Relaxed surfaces of Nb2CuNi5 (P4/mmm)

Miller indices refer to the conventional cell with roughly a = 3.7 Å, c = 7.3 Å. A slab's termination, or an adsorbate's site, needn't be the most stable one. Unless it was free, the lattice is the bulk crystal's, which may come from another functional.

A (112) slab (5 Cu, 10 Nb and 25 Ni atoms), relaxed in r2SCAN:
40
Lattice="5.1765 0 0 0 8.9505 0 0 0 23.2327" pbc="T T F"
Cu 0 7.509 7.276
Ni 0 2.978 7.447
Ni 1.251 5.24 7.441
Ni 3.926 5.24 7.441
Nb 2.588 7.471 7.4
Ni 1.244 0.736 7.471
Ni 3.932 0.736 7.471
Nb 2.588 2.95 7.497
Nb 0 5.984 9.426
Nb 0 1.505 9.497
Ni 2.588 1.488 9.514
Ni 1.301 3.719 9.54
Ni 3.876 3.719 9.54
Cu 2.588 5.956 9.49
Ni 1.307 8.169 9.5
Ni 3.87 8.169 9.5
Ni 1.287 2.223 11.643
Ni 3.89 2.223 11.643
Cu 0 4.46 11.616
Nb 2.588 4.46 11.616
Ni 1.287 6.697 11.59
Ni 3.89 6.697 11.59
Ni 0 8.935 11.616
Nb 2.588 8.935 11.616
Ni 1.307 0.751 13.733
Ni 3.87 0.751 13.733
Cu 2.588 2.963 13.742
Ni 1.301 5.201 13.692
Ni 3.876 5.201 13.692
Nb 0 7.414 13.735
Ni 2.588 7.432 13.719
Nb 0 2.935 13.807
Nb 2.588 5.969 15.736
Nb 2.588 1.448 15.833
Ni 1.251 3.68 15.791
Ni 3.926 3.68 15.791
Ni 0 5.942 15.786
Ni 1.244 8.183 15.761
Ni 3.932 8.183 15.761
Cu 0 1.411 15.956

A (001) slab (2 Cu, 4 Nb and 10 Ni atoms), relaxed in r2SCAN with the first 8 atoms held:
16
Lattice="3.6603 0 0 0 3.6603 0 0 0 27.564" pbc="T T F"
Ni 0 0 11.041
Nb 1.83 1.83 11.041
Ni 1.83 0 12.872
Ni 0 1.83 12.872
Nb 0 0 14.692
Cu 1.83 1.83 14.692
Ni 1.83 0 16.511
Ni 0 1.83 16.511
Nb 0 0 7.372
Cu 1.83 1.83 7.533
Ni 1.83 0 9.202
Ni 0 1.83 9.202
Ni 0 0 18.404
Nb 1.83 1.83 18.353
Ni 1.83 0 20.047
Ni 0 1.83 20.047

A (100) slab (3 Cu, 6 Nb and 15 Ni atoms), relaxed in r2SCAN with the first 8 atoms held:
24
Lattice="3.6603 0 0 0 7.3018 0 0 0 23.9308" pbc="T T F"
Nb 0 0 11.05
Ni 1.83 1.82 11.05
Ni 0 3.651 11.05
Ni 1.83 5.482 11.05
Cu 1.83 0 12.88
Ni 0 1.82 12.88
Nb 1.83 3.651 12.88
Ni 0 5.482 12.88
Nb 0 0 7.305
Ni 1.83 1.729 7.533
Ni 0 3.651 7.465
Ni 1.83 5.572 7.533
Cu 1.83 0 9.222
Ni 0 1.757 9.224
Nb 1.83 3.651 9.157
Ni 0 5.545 9.224
Ni 1.83 1.843 14.697
Ni 0 3.651 14.695
Ni 1.83 5.458 14.697
Nb 0 0 14.798
Ni 0 1.896 16.378
Ni 0 5.405 16.378
Nb 1.83 3.651 16.49
Cu 1.83 0 16.669

A (113) slab (12 Cu, 24 Nb and 60 Ni atoms), relaxed in r2SCAN:
96
Lattice="5.1765 0 0 0 21.3173 0 0 0 25.4185" pbc="T T F"
Cu 2.588 0.29 7.472
Nb 0 0.217 7.569
Ni 1.332 2.301 7.94
Ni 3.845 2.301 7.94
Ni 1.279 12.895 8.005
Ni 3.898 12.895 8.005
Ni 0 15.025 8.316
Nb 0 4.43 8.408
Ni 2.588 4.442 8.383
Nb 2.588 14.986 8.413
Ni 1.339 6.638 8.763
Ni 3.837 6.638 8.763
Ni 1.239 17.223 8.774
Ni 3.938 17.223 8.774
Nb 2.588 19.405 8.903
Cu 2.588 8.867 9.038
Nb 0 8.83 9.149
Cu 0 19.445 9.099
Ni 1.328 10.956 9.626
Ni 3.849 10.956 9.626
Ni 1.307 0.282 9.662
Ni 3.869 0.282 9.662
Nb 0 13.167 10.038
Ni 0 2.498 10.077
Nb 2.588 2.551 10.085
Ni 2.588 13.139 10.104
Ni 1.294 15.358 10.535
Ni 3.883 15.358 10.535
Ni 1.281 4.697 10.56
Ni 3.895 4.697 10.56
Cu 0 6.898 10.909
Nb 2.588 6.942 10.859
Nb 0 17.579 10.917
Cu 2.588 17.586 10.875
Ni 1.28 9.074 11.336
Ni 3.896 9.074 11.336
Ni 1.332 19.752 11.298
Ni 3.845 19.752 11.298
Ni 0 11.27 11.83
Nb 2.588 11.261 11.842
Nb 0 0.601 11.88
Ni 2.588 0.65 11.894
Ni 1.281 2.811 12.316
Ni 3.895 2.811 12.316
Ni 1.286 13.455 12.315
Ni 3.89 13.455 12.315
Nb 0 5.015 12.745
Cu 2.588 5.018 12.709
Cu 0 15.645 12.71
Nb 2.588 15.648 12.673
Ni 1.302 7.208 13.103
Ni 3.874 7.208 13.103
Ni 1.307 17.852 13.102
Ni 3.87 17.852 13.102
Ni 0 20.013 13.524
Nb 2.588 20.062 13.539
Nb 0 9.402 13.577
Ni 2.588 9.393 13.589
Ni 1.256 0.911 14.121
Ni 3.92 0.911 14.121
Ni 1.308 11.589 14.082
Ni 3.869 11.589 14.082
Cu 0 3.077 14.543
Nb 2.588 3.084 14.501
Cu 2.588 13.764 14.51
Nb 0 13.721 14.559
Ni 1.295 5.305 14.884
Ni 3.882 5.305 14.884
Ni 1.307 15.966 14.858
Ni 3.869 15.966 14.858
Ni 0 7.524 15.315
Nb 0 18.112 15.333
Ni 2.588 18.165 15.341
Nb 2.588 7.496 15.38
Ni 1.261 9.707 15.793
Ni 3.916 9.707 15.793
Ni 1.281 20.381 15.757
Ni 3.895 20.381 15.757
Cu 2.588 1.218 16.32
Nb 2.588 11.833 16.27
Cu 0 11.796 16.38
Nb 0 1.258 16.516
Ni 1.349 3.44 16.644
Ni 3.827 3.44 16.644
Ni 1.249 14.025 16.655
Ni 3.927 14.025 16.655
Nb 0 5.676 17.006
Ni 0 16.221 17.036
Nb 2.588 16.233 17.011
Ni 2.588 5.638 17.102
Ni 1.309 7.768 17.414
Ni 3.867 7.768 17.414
Ni 1.256 18.361 17.478
Ni 3.92 18.361 17.478
Nb 2.588 20.446 17.849
Cu 0 20.373 17.946
